Relaxed structures: amorphous As41S59

A learned potential made each cell by melting and quenching, and set its density. DFT then relaxed only the atoms.

A cell of the glass (As32S46), relaxed in r2SCAN-D3:
78
Lattice="12.8894 0 0 0 12.8894 0 0 0 12.8894" pbc="T T T"
As 11.276 4.722 0.291
S 4.588 9.498 0.289
As 10.401 12.381 0.687
S 12.326 6.685 0.818
S 10.67 1.726 0.88
S 2.309 11.581 1.09
As 0.709 0.193 1.332
S 1.947 4.519 1.324
As 4.905 6.1 1.34
S 7.089 6.721 1.608
S 10.003 4.724 2.184
As 11.409 10.552 2.157
As 9.154 2.584 2.404
S 8.123 9.894 2.549
S 5.24 12.234 2.52
As 3.219 3.142 2.645
S 5.208 4.256 2.618
As 0.881 5.312 3.161
S 12.646 12.045 3.179
S 1.999 7.315 3.385
As 7.201 8.027 3.473
S 5.021 8.57 3.663
S 10.806 8.205 4.038
As 4.396 10.776 4.018
As 6.858 12.831 4.036
S 10.421 1.828 4.138
As 9.83 10.24 4.056
S 2.119 3.912 4.496
S 7.413 3.282 4.762
S 5.935 1.892 4.895
As 1.429 7.425 5.56
S 5.908 11.477 5.567
S 1.344 9.697 5.681
As 9.657 7.179 5.759
As 9.263 2.5 5.978
As 4.68 5.252 6.162
S 8.406 8.944 6.366
S 8.564 0.465 6.597
As 3.665 7.469 6.685
S 12.167 1.568 6.954
S 6.713 5.721 7.128
S 11.273 10.861 7.104
S 0.474 4.851 7.55
S 11.024 7.419 7.587
As 0.402 9.972 7.731
S 3.886 3.928 7.798
S 1.466 11.97 8.025
As 9.878 9.297 8.113
As 12.027 3.256 8.492
As 7.59 0.89 8.668
S 2.763 7.064 8.706
As 12.546 0.242 8.767
As 2.224 4.889 8.968
S 7.73 11.551 9.178
As 6.166 5.961 9.297
S 7.688 7.692 9.402
S 4.567 0.144 9.551
S 0.56 2.099 9.841
S 9.515 1.316 9.906
S 7.315 4.097 9.889
S 4.196 9.81 9.988
As 9.688 11.988 10.254
As 4.57 2.011 10.695
S 11.177 8.717 11.126
S 7.695 8.26 11.36
S 9.932 5.553 11.545
As 0.05 7.291 11.514
As 3.64 8.286 11.59
As 4.929 11.283 11.553
As 2.634 12.228 11.798
S 1.403 8.972 12.015
S 6.394 1.766 12.109
As 7.051 3.901 12.159
S 5.114 5.144 12.171
S 3.022 1.519 12.296
As 9.615 7.627 12.407
S 8.707 11.744 12.359
S 12.297 12.284 12.39

A cell of the glass (As32S46), relaxed in r2SCAN-D3:
78
Lattice="12.8894 0 0 0 12.8894 0 0 0 12.8894" pbc="T T T"
As 1.734 5.984 0.016
S 5.082 1.566 0.166
As 3.822 10.063 0.236
S 1.51 10.972 0.279
As 1.634 0.56 0.644
S 12.373 0.889 0.59
As 8.255 3.121 0.674
S 12.513 6.271 0.74
S 8.844 0.974 0.894
S 2.07 3.936 1.025
S 10.029 4.262 1.644
S 4.847 11.318 1.738
S 11.409 10.543 1.778
As 3.953 4.495 2.201
As 0.689 10.013 2.185
S 7.145 3.497 2.645
S 6.016 7.345 2.793
S 9.281 8.137 2.782
As 5.894 1.65 2.965
S 3.886 2.667 3.534
S 2.819 6.083 3.459
S 1.57 11.625 3.523
As 10.725 9.67 3.75
As 4.138 7.832 4.033
S 10.769 0.12 4.218
As 9.057 11.558 4.225
As 7.616 8.02 4.261
As 9.89 2.132 4.867
S 5.769 10.858 5.133
S 6.747 1.442 5.168
S 8.057 5.88 5.196
S 12.02 2.87 5.313
S 0.859 10.86 5.337
As 5.83 5.255 5.526
As 5.157 0.032 5.977
As 11.681 6.4 6.132
S 4.929 7.252 6.088
S 10.239 8.214 6.442
S 9.037 11.234 6.468
As 1.212 12.818 6.516
As 6.958 10.537 7.025
S 9.443 1.954 7.105
S 0.67 7.043 7.14
As 11.626 2.347 7.504
As 8.813 6.829 7.501
S 12.109 0.082 7.553
S 6.161 4.56 7.629
As 4.64 2.851 7.733
S 10.501 5.416 7.838
S 2.647 3.868 7.974
S 6.138 12.464 7.956
S 2.504 11.917 8.103
S 12.238 10.083 8.273
As 12.781 8.036 9.097
As 3.2 5.392 9.567
As 0.97 10.986 9.562
S 5.33 2.379 9.813
S 5.816 7.825 9.905
S 9.264 8.45 9.856
S 1.819 8.87 9.937
As 7.268 9.487 10.426
S 0.665 2.001 10.58
S 1.186 5.453 10.73
S 10.324 1.997 10.757
As 6.878 6.03 10.779
As 11.93 0.506 11.144
S 10.24 5.339 11.125
As 4.015 3.637 11.157
S 2.17 0.827 11.296
S 4.422 11.305 11.384
S 9.636 11.539 11.383
As 8.587 0.485 11.483
As 10.099 7.511 11.779
S 5.346 5.16 12.202
S 7.219 9.157 12.659
As 11.486 4.386 12.793
As 7.921 7.06 12.835
As 5.891 12.487 12.853

A cell of the glass (As32S46), relaxed in r2SCAN-D3:
78
Lattice="12.8894 0 0 0 12.8894 0 0 0 12.8894" pbc="T T T"
As 6.477 9.692 1.025
S 7.182 6.598 1.057
S 6.267 11.946 1.138
S -0.001 0.069 1.251
As 9.2 7.615 1.412
As 11.046 11.651 1.481
S 0.514 3.525 1.804
S 12.079 9.617 1.791
As 4.107 11.56 1.767
As 11.849 1.894 2.203
S 8.302 9.433 2.38
S 4.687 9.481 2.47
S 2.869 5.921 2.925
As 1.097 7.427 2.935
As 8.381 3.129 3.113
S 3.077 2.087 3.415
As 8.607 12.745 3.368
S 6.358 4.039 3.646
S 10.709 11.974 3.718
S 1.483 11.116 3.788
As 1.247 3.345 3.952
S 9.452 4.896 4.025
S 12.529 1.757 4.329
As 7.416 5.935 4.273
S 4.177 6.335 4.478
S 12.671 6.626 4.585
As 1.976 9.057 4.61
S 7.396 11.336 4.65
S 8.581 1.615 4.796
S 4.385 12.477 5.241
As 3.952 1.764 5.499
As 12.646 8.68 5.664
As 2.126 12.014 5.864
S 9.135 8.48 6.026
S 3.109 6.606 6.183
As 8.804 10.694 6.285
S 7.01 5.625 6.495
S 1.981 1.25 6.579
S 12.747 11.614 6.565
S 2.577 4.807 7.076
S 5.888 8.806 7.157
S 3.112 10.585 7.371
S 10.895 5.435 7.489
As 7.691 7.521 7.54
As 9.477 3.647 7.667
S 0.545 8.024 7.758
As 6.777 10.76 7.789
S 10.926 2.189 8.728
As 1.68 9.666 8.793
As 0.171 11.66 8.758
As 3.881 4.845 8.952
S 7.56 1.549 9.327
As 9.467 11.772 9.448
S 2.945 2.819 9.452
As 12.518 3.628 9.533
S 8.495 4.657 9.467
As 10.174 6.225 9.506
As 11.309 10.092 9.558
S 7.926 10.1 9.651
S 2.496 6.209 10.139
S 5.282 12.498 10.602
As 5.786 1.801 10.795
S 5.57 7.797 10.876
S 11.529 5.116 10.951
As 8.969 1.919 11.089
S 0.18 2.176 11.215
As 3.094 12.517 11.246
S 9.524 12.592 11.505
As 2.217 3.106 11.605
S 12.278 10.522 11.554
As 6.905 6.143 11.727
As 3.796 6.81 11.893
S 5.044 4.906 12.184
S 9.69 8.386 12.213
S 7.219 2.122 12.552
S 3.24 1.401 12.684
As 11.956 8.59 12.662
S 3.111 10.792 12.68

A cell of the glass (As32S46), relaxed in r2SCAN-D3:
78
Lattice="12.8894 0 0 0 12.8894 0 0 0 12.8894" pbc="T T T"
As 3.441 8.543 0.152
As 7.195 8.249 0.584
As 2.628 11.816 0.58
As 5.444 5.46 0.685
S 0.72 0.095 0.812
As 11.402 3.526 0.916
As 1.538 5.536 0.874
As 8.806 5.454 1.038
S 7.686 11.208 1.033
S 9.356 7.646 1.128
S 1.809 9.778 1.182
As 1.688 2.081 1.349
As 5.675 1.925 1.381
As 5.523 10.8 1.769
S 7.701 2.115 2.323
S 6.934 5.615 2.375
S 0.517 6.861 2.401
S 12.848 2.92 2.527
S 10.416 4.846 2.479
As 4.32 3.305 3.053
As 11.256 10.715 3.231
S 2.763 1.623 3.283
S 5.668 9.139 3.328
As 2.516 7.371 3.373
S 5.195 12.271 3.423
S 9.976 12.589 3.431
S 0.135 11.86 4.072
As 7.227 1.464 4.437
As 8.575 9.32 4.512
S 1.745 9.1 4.596
As 11.624 0.628 4.748
S 5.542 3.046 4.86
As 5.393 10.61 5.049
S 9.13 5.936 5.19
S 10.708 9.604 5.162
S 2.598 6.057 5.252
S 8.978 2.512 5.508
S 5.977 7.241 5.77
S 7.496 10.839 5.848
As 2.471 12.218 6.014
As 8.152 7.643 6.295
S 1.214 1.222 6.379
As 8.092 4.36 6.441
As 1.716 7.763 6.461
S 10.96 12.682 6.788
S 4.434 12.749 7.186
S 1.291 11.048 7.546
As 3.939 2.004 7.649
S 3.46 8.644 7.692
S 4.041 5.269 7.858
As 5.171 7.228 7.907
As 12.853 0.047 7.957
S 9.577 4.545 8.185
As 10.848 7.849 8.819
S 9.698 9.812 8.751
As 9.624 2.421 8.947
S 5.803 2.455 8.887
S 11.864 2.705 9.471
As 2.548 1.547 9.681
As 4.932 4.343 9.745
S 12.795 8.471 9.798
As 11.029 11.112 10.041
S 9.266 12.518 10.331
S 2.911 3.554 10.548
S 3.939 0.192 10.84
S 10.067 7.114 10.816
S 12.174 1.444 11.08
S 8.998 2.802 11.126
S 3.815 9.66 11.093
As 2.39 11.422 11.056
As 10.051 1.021 11.945
S 6.537 6.689 11.945
As 11.802 8.171 11.861
S 2.15 6.956 12.052
S 7.479 10.074 12.197
S 11.071 10.314 12.181
S 12.658 4.931 12.507
S 5.997 3.462 12.643

A cell of the glass (As32S46), relaxed in r2SCAN-D3:
78
Lattice="12.8894 0 0 0 12.8894 0 0 0 12.8894" pbc="T T T"
S 10.344 10.835 0.472
As 6.422 2.933 0.839
S 3.975 9.071 0.759
S 11.877 3.978 0.875
S 8.69 6.557 0.944
As 12.521 10.387 1.23
As 12.635 6.029 1.341
S 8.661 3.226 1.407
S 4.262 12.869 1.395
As 10.064 12.716 1.67
S 1.963 5.61 1.828
S 7.754 12.765 1.76
S 0.255 12.42 2.031
S 5.529 4.755 2.111
S 6.413 8.228 2.758
S 2.042 3.901 2.92
As 4.513 9.458 2.924
S 11.927 5.841 3.527
As 10.489 7.535 3.807
S 10.218 11.908 3.822
S 6.405 4.468 3.863
S 12.443 1.83 3.977
As 3.18 7.669 4.141
As 8.299 5.903 4.173
S 1.328 9.003 4.222
As 12.39 12.433 4.17
S 6.241 12.79 4.66
As 6.694 7.605 4.9
As 1.742 4.551 5.095
As 9.821 3.3 5.316
S 8.049 9.367 5.293
S 3.058 12.383 5.785
As 0.394 2.531 5.93
S 3.69 3.667 5.899
S 11.105 7.798 5.917
As 6.736 1.718 6.01
S 8.564 5.026 6.203
S 3.675 8.227 6.319
As 5.222 11.812 6.415
S 8.937 1.588 6.528
As 1.529 8.957 6.505
S 11.505 3.731 6.735
As 9.232 8.648 7.062
S 9.639 10.794 7.528
As 2.159 11.215 7.473
S 12.867 11.867 7.477
S 6.097 0.518 7.817
As 3.032 3.987 8.071
S 2.847 1.897 8.994
S 5.012 4.336 9.067
As 0.231 5.572 9.241
As 11.998 7.876 9.321
As 6.705 8.589 9.438
S 12.518 11.843 9.535
S 1.17 8.797 9.56
As 11.43 0.974 9.666
S 9.265 0.189 9.756
As 9.483 10.852 9.827
As 4.788 2.319 10.142
S 11.467 4.299 10.19
S 7.147 10.691 10.165
S 8.17 7.378 10.638
S 4.765 8.102 10.559
S 1.486 5.749 11.024
S 4.227 12.387 11.079
S 11.663 7.938 11.548
As 12.848 3.402 11.727
As 1.015 8.311 11.8
S 11.641 1.375 11.86
S 6.745 4.246 11.899
S 3.844 2.866 12.217
S 0.879 10.725 12.356
As 2.992 0.73 12.573
As 8.916 4.608 12.561
As 5.174 7.319 12.641
S 7.391 0.352 12.661
As 7.636 8.183 12.696
As 5.61 11.75 12.788

A cell of the glass (As32S46), relaxed in r2SCAN-D3:
78
Lattice="12.8894 0 0 0 12.8894 0 0 0 12.8894" pbc="T T T"
S 0.408 4.719 0.129
As 9.647 4.978 0.165
As 6.007 0.013 0.585
S 2.844 6.906 0.822
S 10.734 8.347 1.026
S 1.218 10.132 0.99
S 8.222 0.369 1.105
S 5.232 2.126 1.082
As 0.322 12.224 1.118
S 7.195 9.325 1.45
As 9.346 10.088 1.676
S 2.156 0.052 2.305
S 9.903 4.449 2.337
As 2.842 10.78 2.488
As 10.453 2.255 2.678
S 0.625 2.925 2.702
S 11.863 11.924 2.921
As 8.069 1.486 3.035
S 5.965 6.731 3.257
S 0.426 6.497 3.358
As 1.792 4.728 3.61
As 7.113 8.66 3.618
As 12.555 9.896 3.716
As 4.006 7.764 3.882
S 4.929 12.739 4.042
S 10.077 7.339 4.268
S 8.381 12.582 4.383
S 1.816 10.287 4.481
S 5.23 9.579 4.554
As 4.47 1.943 4.735
As 0.275 2.087 4.771
As 11.696 5.795 4.816
S 10.859 2.412 4.871
S 11.377 10.336 5.6
S 1.171 3.997 5.687
S 6.561 2.45 5.762
S 3.533 6.631 5.791
As 5.548 5.579 6.145
As 4.343 11.991 6.13
As 10.438 8.359 6.262
As 7.887 0.597 6.386
S 3.373 1.173 6.519
S 12.191 7.001 6.694
S 6.781 7.293 6.921
S 6.345 12.051 7.235
S 12.83 12.822 7.196
S 4.708 4.583 7.993
As 5.947 2.624 8.177
S 2.21 8.892 8.217
S 0.283 1.491 8.461
As 4.346 9.644 8.53
As 12.316 11.206 8.711
S 7.937 3.038 8.752
As 5.807 7.621 8.951
As 11.09 1.694 9.489
S 10.583 12.376 9.602
S 7.261 9.179 9.659
S 8.419 5.934 10.008
S 1.068 11.691 10.17
S 10.528 8.317 10.332
As 4.442 0.219 10.373
As 1.78 9.507 10.368
S 2.743 6.05 10.613
S 3.914 2.431 10.672
S 3.998 9.857 10.774
As 6.864 4.615 11.012
As 8.45 7.88 11.16
S 6.538 0.118 11.276
S 11.819 2.051 11.623
As 11.616 4.301 11.589
As 11.315 9.531 12.078
As 1.192 6.687 12.151
S 3.303 12.656 12.288
S 8.218 3.407 12.384
As 3.961 5.362 12.447
S 5.97 6.336 12.387
S 9.602 10.965 12.498
As 3.257 1.979 12.83
